Relaxed surfaces of Zr2CoNiGeSb (P21/m)

Miller indices refer to the conventional cell with roughly a = 6.6 Å, b = 4.0 Å, c = 7.4 Å, beta = 90.3°. A slab's termination, or an adsorbate's site, needn't be the most stable one. Unless it was free, the lattice is the bulk crystal's, which may come from another functional.

A (101) slab (12 Co, 12 Ge, 12 Ni, 12 Sb and 24 Zr atoms), relaxed in r2SCAN:
72
Lattice="8.1332 0 0 0.0086 10.0102 0 0 0 28.0159" pbc="T T F"
Sb 1.035 9.954 7.308
Sb 5.102 9.954 7.308
Zr 3.062 2.142 7.763
Zr 7.129 2.142 7.763
Zr 1.037 6.926 7.829
Zr 5.104 6.926 7.829
Ge 1.032 4.011 8.226
Ge 5.099 4.011 8.226
Co 3.066 5.184 8.295
Co 7.133 5.184 8.295
Ni 3.067 9.173 8.65
Ni 7.134 9.173 8.65
Ni 1.026 1.761 9.401
Ni 5.092 1.761 9.401
Ge 3.067 7.033 9.757
Ge 7.133 7.033 9.757
Co 1.033 5.768 10.079
Co 5.099 5.768 10.079
Zr 3.057 3.886 10.451
Zr 7.123 3.886 10.451
Zr 1.033 8.784 10.511
Zr 5.1 8.784 10.511
Sb 3.058 0.907 10.659
Sb 7.125 0.907 10.659
Sb 1.022 4.594 12.45
Sb 5.089 4.594 12.45
Zr 3.056 6.744 12.499
Zr 7.122 6.744 12.499
Zr 1.02 1.606 12.671
Zr 5.086 1.606 12.671
Co 3.068 9.731 13.041
Co 7.134 9.731 13.041
Ge 1.03 8.49 13.313
Ge 5.097 8.49 13.313
Ni 3.056 3.666 13.579
Ni 7.122 3.666 13.579
Ni 1.019 6.344 14.437
Ni 5.086 6.344 14.437
Ge 3.045 1.521 14.703
Ge 7.111 1.521 14.703
Co 1.007 0.28 14.975
Co 5.074 0.28 14.975
Zr 3.056 8.404 15.345
Zr 7.122 8.404 15.345
Zr 1.019 3.267 15.517
Zr 5.086 3.267 15.517
Sb 3.053 5.417 15.566
Sb 7.12 5.417 15.566
Sb 1.017 9.104 17.357
Sb 5.084 9.104 17.357
Zr 3.042 1.226 17.505
Zr 7.109 1.226 17.505
Zr 1.019 6.124 17.565
Zr 5.085 6.124 17.565
Co 3.042 4.242 17.937
Co 7.109 4.242 17.937
Ge 1.009 2.977 18.259
Ge 5.075 2.977 18.259
Ni 3.049 8.249 18.615
Ni 7.116 8.249 18.615
Ni 1.008 0.837 19.366
Ni 5.074 0.837 19.366
Co 1.009 4.826 19.721
Co 5.075 4.826 19.721
Ge 3.043 5.999 19.789
Ge 7.11 5.999 19.789
Zr 3.038 3.085 20.187
Zr 7.104 3.085 20.187
Zr 1.013 7.868 20.252
Zr 5.08 7.868 20.252
Sb 3.04 0.056 20.708
Sb 7.107 0.056 20.708

A (001) slab (8 Co, 8 Ge, 8 Ni, 8 Sb and 16 Zr atoms), relaxed in r2SCAN:
48
Lattice="6.6857 0 0 0.0097 8.1332 0 0 0 28.4269" pbc="T T F"
Sb 4.888 1.013 7.468
Sb 4.893 5.08 7.468
Ni 2.334 1.007 7.708
Ni 2.339 5.074 7.708
Zr 0.08 3.049 8.453
Zr 0.084 7.115 8.453
Zr 3.376 3.048 9.098
Zr 3.381 7.115 9.098
Ge 1.503 1.02 9.875
Ge 1.508 5.087 9.875
Co 5.777 1.01 10.056
Co 5.782 5.077 10.056
Co 0.919 3.056 10.966
Co 0.924 7.123 10.966
Ge 5.183 3.047 11.2
Ge 5.188 7.114 11.2
Zr 3.382 1.024 11.907
Zr 3.387 5.091 11.907
Zr 6.607 1.02 12.626
Zr 6.612 5.087 12.626
Sb 1.883 3.057 13.453
Ni 4.524 3.059 13.523
Sb 1.888 7.124 13.453
Ni 4.529 7.126 13.523
Ni 2.103 1.024 14.904
Ni 2.108 5.091 14.904
Sb 4.744 1.026 14.974
Sb 4.749 5.092 14.974
Zr 0.019 3.063 15.801
Zr 0.024 7.129 15.801
Zr 3.245 3.059 16.52
Zr 3.249 7.126 16.52
Ge 1.443 1.036 17.227
Ge 1.448 5.103 17.227
Co 5.708 1.027 17.461
Co 5.713 5.094 17.461
Co 0.849 3.073 18.371
Co 0.854 7.14 18.371
Ge 5.124 3.063 18.552
Ge 5.129 7.13 18.552
Zr 3.251 1.035 19.328
Zr 3.256 5.102 19.328
Zr 6.547 1.035 19.974
Zr 6.552 5.101 19.974
Ni 4.293 3.076 20.719
Ni 4.298 7.143 20.719
Sb 1.738 3.07 20.959
Sb 1.743 7.136 20.959

A (10-1) slab (12 Co, 12 Ge, 12 Ni, 12 Sb and 24 Zr atoms), relaxed in r2SCAN:
72
Lattice="8.1332 0 0 0.0246 9.9245 0 0 0 29.192" pbc="T T F"
Sb 3.066 3.63 7.513
Sb 7.133 3.63 7.513
Co 1.039 8.295 8.237
Co 5.106 8.295 8.237
Ge 3.077 9.556 8.449
Ge 7.144 9.556 8.449
Zr 1.033 1.615 8.59
Zr 5.1 1.615 8.59
Zr 3.076 6.562 8.646
Zr 7.143 6.562 8.646
Ni 1.033 4.564 8.703
Ni 5.1 4.564 8.703
Zr 1.041 8.79 10.521
Zr 5.108 8.79 10.521
Zr 3.071 3.938 10.574
Zr 7.137 3.938 10.574
Ge 1.047 5.983 10.568
Ge 5.113 5.983 10.568
Ni 3.056 0.758 10.653
Ni 7.122 0.758 10.653
Sb 1.026 1.995 11.53
Sb 5.093 1.995 11.53
Co 3.081 6.435 11.699
Co 7.148 6.435 11.699
Co 1.028 4.501 12.488
Co 5.095 4.501 12.488
Sb 3.074 8.922 12.669
Sb 7.14 8.922 12.669
Ni 1.014 0.157 13.535
Ni 5.081 0.157 13.535
Zr 1.038 6.954 13.559
Zr 5.105 6.954 13.559
Zr 3.054 2.179 13.695
Zr 7.121 2.179 13.695
Ge 3.066 4.944 13.674
Ge 7.133 4.944 13.674
Ge 1.026 1.523 15.518
Ge 5.092 1.523 15.518
Zr 1.037 4.288 15.497
Zr 5.104 4.288 15.497
Zr 3.078 9.437 15.633
Zr 7.144 9.437 15.633
Ni 3.077 6.31 15.657
Ni 7.144 6.31 15.657
Sb 1.043 7.469 16.523
Sb 5.109 7.469 16.523
Co 3.064 1.965 16.704
Co 7.13 1.965 16.704
Co 1.011 0.032 17.493
Co 5.077 0.032 17.493
Sb 3.065 4.472 17.662
Sb 7.132 4.472 17.662
Ni 1.036 5.708 18.539
Ni 5.103 5.708 18.539
Ge 3.045 0.484 18.624
Ge 7.112 0.484 18.624
Zr 1.021 2.529 18.618
Zr 5.088 2.529 18.618
Zr 3.075 7.601 18.671
Zr 7.142 7.601 18.671
Ni 3.059 1.903 20.489
Ni 7.125 1.903 20.489
Zr 1.04 9.83 20.546
Zr 5.107 9.83 20.546
Zr 3.059 4.852 20.602
Zr 7.125 4.852 20.602
Ge 1.039 6.835 20.743
Ge 5.106 6.835 20.743
Co 3.077 8.096 20.955
Co 7.144 8.096 20.955
Sb 1.026 2.837 21.679
Sb 5.092 2.837 21.679

A (100) slab (8 Co, 8 Ge, 8 Ni, 8 Sb and 16 Zr atoms), relaxed in r2SCAN:
48
Lattice="7.3927 0 0 -0.0182 8.1332 0 0 0 28.2984" pbc="T T F"
Zr 1.776 3.053 7.887
Zr 1.767 7.119 7.887
Sb 4.623 3.053 8.643
Sb 4.614 7.12 8.643
Ni 3.081 1.018 9.053
Ni 3.072 5.085 9.053
Ge 0.544 1.02 9.221
Ge 0.535 5.087 9.221
Co 6.966 3.051 9.912
Co 6.957 7.118 9.912
Zr 2.113 3.047 10.744
Zr 2.104 7.113 10.744
Zr 5.295 1.016 10.801
Zr 5.286 5.083 10.801
Co 0.432 1.014 11.728
Co 0.423 5.081 11.728
Ge 6.686 3.045 12.304
Ge 6.677 7.111 12.304
Sb 2.932 1.014 12.726
Sb 2.923 5.08 12.726
Ni 4.365 3.051 12.921
Ni 4.356 7.117 12.921
Zr 5.984 1.015 14.105
Zr 5.975 5.082 14.105
Zr 1.341 3.043 14.193
Zr 1.332 7.11 14.193
Ni 2.961 1.008 15.378
Ni 2.951 5.074 15.378
Sb 4.394 3.045 15.572
Sb 4.385 7.111 15.572
Ge 0.639 1.014 15.994
Ge 0.63 5.08 15.994
Co 6.894 3.044 16.57
Co 6.885 7.111 16.57
Zr 2.031 3.042 17.497
Zr 2.022 7.109 17.497
Zr 5.213 1.012 17.554
Zr 5.204 5.078 17.554
Co 0.36 1.007 18.386
Co 0.351 5.074 18.386
Ge 6.781 3.039 19.077
Ge 6.772 7.105 19.077
Ni 4.244 3.04 19.246
Ni 4.235 7.107 19.246
Sb 2.703 1.005 19.656
Sb 2.694 5.072 19.656
Zr 5.549 1.006 20.411
Zr 5.54 5.072 20.411
